Relaxed structures from a DFT study of the aqueous equilibrium [Hg(H2O)6]²⁺ + CH2N5⁻ ⇌ [Hg(CH3N5)(OH)(H2O)2]⁺ + 3 H2O; ligand, in any protonation state: 5-aminotetrazolate

They can include metastable forms and fragments. Learned potentials proposed many of the starting structures.

A dissolved species (1 C, 6 H, 1 Hg, 5 N and 2 O atoms, charge +1, singlet), relaxed in B3LYP-D4 in a continuum of water:
15
pbc="F F F"
Hg -0.204 -1.705 0.932
N 0.244 1.488 -0.582
C -0.298 0.503 -1.275
N -0.547 -0.765 -0.871
N -1.114 -1.44 -1.909
N -1.224 -0.669 -2.909
N -0.73 0.538 -2.553
H 0.376 2.398 -1.015
H 0.54 1.326 0.392
O 0.909 0.611 2.031
O 0.044 -2.787 2.585
H 0.432 0.907 2.823
H 0.463 -2.201 3.238
H -0.717 1.321 -3.21
H 1.825 0.475 2.322

A dissolved species (1 C, 8 H, 1 Hg, 5 N and 3 O atoms, charge +1, singlet), relaxed in B3LYP-D4 in a continuum of water:
18
pbc="F F F"
Hg -1.2 -1.225 0.671
N 1.162 1.358 0.047
C -0.126 1.655 0.094
N -1.162 0.826 0.348
N -2.312 1.551 0.287
N -2.041 2.76 0.016
N -0.699 2.86 -0.111
H 1.844 2.093 -0.114
H 1.474 0.41 0.301
O -1.487 -3.165 1.087
O -0.397 -1.366 -1.953
O 1.584 -1.341 0.84
H -0.251 3.752 -0.327
H -0.613 -3.586 1.034
H -0.033 -2.247 -2.136
H 0.362 -0.769 -2.046
H 1.941 -1.553 1.717
H 1.953 -2.013 0.246

A dissolved species (1 C, 4 H, 1 Hg, 5 N and 1 O atoms, charge +1, singlet), relaxed in B3LYP-D4 in a continuum of water:
12
pbc="F F F"
Hg 1.296 -0.741 -1.569
N -1.436 0.998 -0.082
C -0.626 0.267 0.665
N 0.446 -0.46 0.279
N 0.983 -1.05 1.384
N 0.306 -0.729 2.405
N -0.694 0.083 1.999
H -2.208 1.507 0.341
H -1.29 1.066 -1.086
O 2.107 -1.12 -3.333
H -1.37 0.467 2.662
H 2.486 -0.288 -3.663

A dissolved species with 12 outer waters (1 C, 32 H, 1 Hg, 5 N and 15 O atoms, charge +1, singlet), relaxed in B3LYP-D4 in a continuum of water:
54
pbc="F F F"
Hg -0.862 -0.137 1.318
N 0.252 3.171 0.775
C -1.027 2.894 0.561
N -1.65 1.71 0.743
N -2.955 1.865 0.402
N -3.157 3.067 0.036
N -1.987 3.733 0.126
H 0.607 4.096 0.555
H 0.899 2.411 1.034
O -0.41 -2.013 1.946
O 0.015 -0.134 -1.227
O 1.691 0.857 1.459
H -1.908 4.748 -0.142
H 0.336 -2.351 1.399
H -0.418 -0.876 -1.725
H 0.957 -0.388 -1.117
H 1.91 0.575 2.375
H 2.143 0.243 0.838
O 0.588 -2.179 4.426
H 0.189 -2.156 3.511
H 1.116 -2.991 4.453
O -1.184 -2.09 -2.65
H -0.669 -2.029 -3.489
H -0.92 -2.934 -2.22
O 1.867 0.17 4.115
H 1.52 -0.739 4.315
H 2.529 0.372 4.793
O -0.502 -4.287 -1.083
H -0.532 -5.208 -1.384
H -1.194 -4.204 -0.374
O -2.237 -3.72 0.922
H -2.406 -4.426 1.563
H -1.616 -3.091 1.382
O 0.181 1.128 -5.093
H 1.037 1.518 -5.328
H -0.053 1.528 -4.216
O 1.553 -3.242 0.362
H 0.903 -3.716 -0.218
H 2.067 -3.931 0.809
O -1.853 6.364 -0.587
H -1.256 6.537 -1.333
H -1.538 6.948 0.122
O -0.566 2.087 -2.641
H -0.318 1.315 -2.067
H -0.052 2.832 -2.296
O 2.571 -0.894 -0.483
H 3.391 -0.949 -0.995
H 2.333 -1.819 -0.223
O 0.234 -1.616 -4.978
H 0.258 -0.626 -5.015
H 1.161 -1.885 -4.885
O -0.677 1.276 3.869
H 0.254 1 4.024
H -0.613 2.184 3.538

A dissolved species with 12 outer waters (1 C, 30 H, 1 Hg, 5 N and 14 O atoms, charge +1, singlet), relaxed in B3LYP-D4 in a continuum of water:
51
pbc="F F F"
Hg 0.458 -2.211 1.513
N 0.376 -0.017 -1.271
C 0.302 -1.332 -1.489
N 0.342 -2.313 -0.561
N 0.178 -3.502 -1.198
N 0.042 -3.292 -2.446
N 0.113 -1.962 -2.662
H 0.462 0.623 -2.075
H 0.759 0.284 -0.359
O 1.11 0.438 1.385
O 0.572 -2.346 3.519
H 0.428 0.872 1.949
H 1.489 -2.092 3.787
H 0.029 -1.562 -3.655
H 1.954 0.567 1.873
O -0.658 1.559 3.184
H -1.036 0.755 3.628
H -1.412 2.117 2.942
O 3.245 0.871 3.105
H 4.077 1.314 2.879
H 2.731 1.511 3.664
O -3.555 -0.212 -2.656
H -3.219 0.033 -1.761
H -4.479 0.077 -2.67
O -1.456 -0.792 4.225
H -1.769 -0.94 5.13
H -0.655 -1.38 4.094
O 0.38 1.891 -3.443
H 0.361 2.827 -3.195
H -0.51 1.688 -3.825
O -0.115 -1.012 -5.137
H -0.821 -0.331 -5.038
H 0.711 -0.489 -5.275
O 1.562 2.416 4.569
H 0.717 2.207 4.102
H 1.664 3.377 4.497
O 3.159 -1.632 4.215
H 3.262 -0.713 3.867
H 3.282 -1.555 5.173
O -2.206 -1.665 1.652
H -2.3 -0.888 1.057
H -2.162 -1.302 2.56
O 2.118 0.63 -5.147
H 1.595 1.231 -4.565
H 2.297 1.142 -5.95
O -2.374 0.411 -0.229
H -1.453 0.44 -0.561
H -2.553 1.305 0.101
O -1.956 0.95 -4.506
H -2.491 1.437 -5.15
H -2.594 0.568 -3.846

A dissolved species with 12 outer waters (1 C, 34 H, 1 Hg, 5 N and 16 O atoms, charge +1, singlet), relaxed in B3LYP-D4 in a continuum of water:
57
pbc="F F F"
Hg -0.564 -0.915 -0.679
N 1.732 1.745 -0.807
C 0.447 2.01 -1.068
N -0.57 1.13 -1.113
N -1.696 1.807 -1.45
N -1.415 3.037 -1.616
N -0.095 3.198 -1.388
H 2.349 2.533 -0.623
H 1.947 0.847 -0.344
O -0.649 -2.874 -0.118
O 0.191 -1.275 -3.246
O 2.003 -0.815 0.392
H 0.37 4.143 -1.463
H 0.278 -3.177 -0.182
H 0.45 -2.221 -3.28
H 1.041 -0.775 -3.294
H 1.718 -0.9 1.331
H 2.148 -1.72 0.05
O -2.254 -0.097 1.47
H -1.57 0.539 1.785
H -2.042 -0.938 1.938
O 0.809 -4.006 -3.073
H 1.107 -4.585 -3.79
H -0.093 -4.321 -2.805
O -3.912 3.576 2.678
H -4.66 3.93 3.182
H -4.222 2.697 2.338
O -0.287 1.583 2.451
H -0.739 2.19 3.097
H 0.207 2.157 1.846
O -1.669 -4.426 -2.059
H -1.384 -3.863 -1.287
H -1.88 -5.292 -1.68
O 1.058 5.648 -1.606
H 1.879 5.649 -2.123
H 1.304 6.036 -0.75
O 4.169 -1.83 -2.175
H 4.795 -1.487 -1.52
H 3.544 -2.39 -1.659
O 2.228 -3.365 -0.852
H 1.769 -3.684 -1.672
H 2.607 -4.153 -0.434
O 2.588 0.126 -3.302
H 3.192 -0.534 -2.881
H 2.445 0.801 -2.615
O 0.982 -0.776 2.954
H 0.567 0.121 2.894
H 1.575 -0.746 3.72
O -1.679 3.12 4.168
H -2.506 3.334 3.663
H -1.277 3.977 4.376
O -1.228 -2.471 2.544
H -0.428 -1.972 2.819
H -1.023 -2.737 1.614
O -4.649 1.136 1.688
H -5.206 0.65 2.315
H -3.801 0.621 1.64
